Relaxed structures: P-43m Cu3TaTe4(110) on Fm-3m NaBr(110)

1 cell of Cu3TaTe4(110) on 2 of NaBr(110), with [001] along [001]; the film is strained by −0.3% and −0.3% in the plane and +0.3% along its normal. The learned potential PET-MAD placed the film on the substrate, for up to three pairs of terminations. DFT then relaxed up to 6 Å on each side of the interface, with the rest of the substrate held and the rest of the film rigid, and the same atoms of each slab alone.

The interface (18 Br, 18 Cu, 18 Na, 6 Ta and 24 Te atoms), relaxed in r2SCAN+rVV10:
84
Lattice="0 5.8901 0 -8.3299 0 0 0 0 57.6" pbc="T T F"
Br -8.323 2.943 6.693
Br -4.158 2.943 6.693
Na -4.169 0 6.922
Na -0.004 0 6.922
Na -6.24 2.946 8.725
Na -2.075 2.946 8.725
Br -6.249 5.889 8.854
Br -2.084 5.889 8.854
Br -8.329 2.944 10.886
Br -4.164 2.944 10.886
Na -4.168 5.889 10.937
Na -0.003 5.889 10.937
Br -6.247 0 12.99
Br -2.083 0 12.99
Na -6.247 2.945 12.99
Na -2.083 2.945 12.99
Na -4.165 0 15.072
Na 0 0 15.072
Br -4.165 2.945 15.072
Br 0 2.945 15.072
Br -6.247 0 17.155
Br -2.083 0 17.155
Na -6.247 2.945 17.155
Na -2.083 2.945 17.155
Na 0 0.007 19.226
Br -8.319 2.951 19.201
Na -4.173 5.885 19.222
Br -4.163 2.941 19.276
Br -6.243 0.002 21.291
Br -2.114 0.006 21.314
Na -1.994 2.954 21.334
Na -6.298 2.95 21.407
Na -4.195 0.071 23.301
Na -0.031 5.845 23.31
Br -0.024 2.892 23.36
Br -4.066 2.984 23.447
Cu -4.769 3.717 25.593
Te -6.321 5.717 25.639
Te -0.07 2.675 27.727
Cu -6.261 1.23 27.832
Te -4.078 2.607 27.755
Ta -6.26 4.162 27.797
Cu -4.161 4.166 29.847
Te -2.07 5.681 29.773
Cu -8.323 4.132 29.855
Te -6.248 5.681 29.97
Cu -2.088 1.208 31.939
Te -8.245 2.617 31.94
Te -4.249 2.627 31.938
Ta -2.079 4.15 31.938
Cu -4.161 4.143 34.035
Cu 0 4.147 34.033
Te -6.247 5.678 33.965
Te -2.086 5.681 34.103
Cu -6.253 1.208 36.13
Te -4.08 2.617 36.131
Te -0.084 2.627 36.129
Ta -6.244 4.15 36.129
Cu -8.326 4.143 38.226
Cu -4.165 4.147 38.224
Te -2.082 5.678 38.156
Te -6.251 5.681 38.294
Cu -2.088 1.208 40.321
Te -8.245 2.617 40.322
Te -4.249 2.627 40.32
Ta -2.079 4.15 40.32
Te -6.247 5.678 42.347
Cu -4.161 4.143 42.417
Cu 0 4.147 42.415
Te -2.086 5.681 42.485
Cu -6.253 1.208 44.512
Te -4.08 2.617 44.513
Te -0.084 2.627 44.511
Ta -6.244 4.15 44.511
Te -2.101 5.682 46.534
Cu -4.175 4.11 46.621
Cu -0.005 4.167 46.588
Te -6.24 5.676 46.676
Te -8.199 2.587 48.638
Cu -2.084 1.209 48.715
Ta -2.101 4.15 48.704
Te -4.24 2.65 48.756
Cu -0.073 4.325 50.392
Te -2.062 5.689 50.904

The strained slab of P-43m Cu3TaTe4(110) alone (18 Cu, 6 Ta and 24 Te atoms), relaxed in r2SCAN+rVV10:
48
Lattice="0 5.8901 0 -8.3299 0 0 0 0 38.4" pbc="T T F"
Te -6.24 5.691 6.542
Cu -4.257 4.314 7.04
Cu -6.242 1.211 8.722
Te -0.06 2.656 8.665
Ta -6.254 4.155 8.732
Te -4.034 2.584 8.797
Te -2.064 5.679 10.747
Cu -8.321 4.114 10.804
Cu -4.168 4.174 10.834
Te -6.259 5.689 10.898
Cu -2.083 1.211 12.914
Te -8.239 2.62 12.915
Te -4.243 2.63 12.913
Ta -2.073 4.154 12.913
Te -6.241 5.681 14.94
Cu -4.155 4.146 15.01
Cu -8.324 4.15 15.008
Te -2.08 5.684 15.078
Cu -6.247 1.211 17.105
Te -4.074 2.62 17.106
Te -0.078 2.63 17.104
Ta -6.237 4.154 17.104
Te -2.076 5.681 19.131
Cu -8.32 4.146 19.201
Cu -4.159 4.15 19.199
Te -6.245 5.684 19.268
Cu -2.083 1.211 21.296
Te -8.239 2.62 21.297
Te -4.243 2.63 21.295
Ta -2.073 4.154 21.295
Te -6.241 5.681 23.322
Cu -4.155 4.146 23.392
Cu -8.324 4.15 23.39
Te -2.08 5.684 23.46
Cu -6.247 1.211 25.487
Te -4.074 2.62 25.488
Te -0.078 2.63 25.486
Ta -6.237 4.154 25.486
Te -2.095 5.685 27.509
Cu -4.169 4.113 27.596
Cu -8.329 4.17 27.563
Te -6.234 5.679 27.65
Te -8.193 2.59 29.613
Cu -2.078 1.212 29.69
Te -4.234 2.653 29.731
Ta -2.095 4.153 29.679
Cu -0.067 4.328 31.367
Te -2.056 5.692 31.878
